Relaxed structures: Pm-3m SrHg(110) on Fm-3m NiSi2(110)

1 cell of SrHg(110) on 1 of NiSi2(110), with [001] along [1-10]; the film is strained by −3.8% and −3.8% in the plane and +2.6% along its normal. The learned potential PET-MAD placed the film on the substrate, for up to three pairs of terminations. DFT then relaxed up to 6 Å on each side of the interface, with the rest of the substrate held and the rest of the film rigid, and the same atoms of each slab alone.

The interface (5 Hg, 7 Ni, 14 Si and 5 Sr atoms), relaxed in r2SCAN+rVV10:
31
Lattice="3.8004 0 0 0 5.3745 0 0 0 38.4" pbc="T T F"
Si 1.904 1.429 6.539
Si 1.905 3.952 6.537
Ni 0.003 0.004 6.649
Si 0.003 1.353 8.436
Si 0.002 4.027 8.435
Ni 1.902 2.69 8.588
Ni 0 0.001 10.379
Si 1.901 1.33 10.386
Si 1.9 4.046 10.387
Si 0 1.344 12.265
Ni 1.9 2.687 12.265
Si 0 4.031 12.265
Ni 0.001 0 14.156
Si 1.901 1.343 14.164
Si 1.901 4.03 14.164
Ni 1.901 2.686 16.006
Si 0.001 1.34 16.097
Si 0.001 4.033 16.097
Ni 0.002 5.373 17.915
Si 1.902 1.355 17.985
Si 1.902 4.017 17.985
Sr 0.002 2.686 20.263
Hg 1.903 5.373 20.487
Sr 0.002 5.371 23.183
Hg 1.902 2.684 23.254
Sr 0.002 2.685 26.003
Hg 1.902 5.372 26.003
Sr 0.002 5.371 28.797
Hg 1.903 2.686 29
Hg 1.898 5.372 31.516
Sr 0.001 2.685 31.849

The strained slab of Pm-3m SrHg(110) alone (5 Hg and 5 Sr atoms), relaxed in r2SCAN+rVV10:
10
Lattice="3.8004 0 0 0 5.3745 0 0 0 25.6" pbc="T T F"
Sr 0.003 2.684 7.01
Hg 1.904 5.371 7.444
Hg 1.903 2.684 9.826
Sr 0.003 5.372 10.07
Sr 0.002 2.685 12.798
Hg 1.902 5.372 12.798
Sr 0.003 5.371 15.592
Hg 1.904 2.686 15.796
Hg 1.898 5.372 18.311
Sr 0.001 2.686 18.645
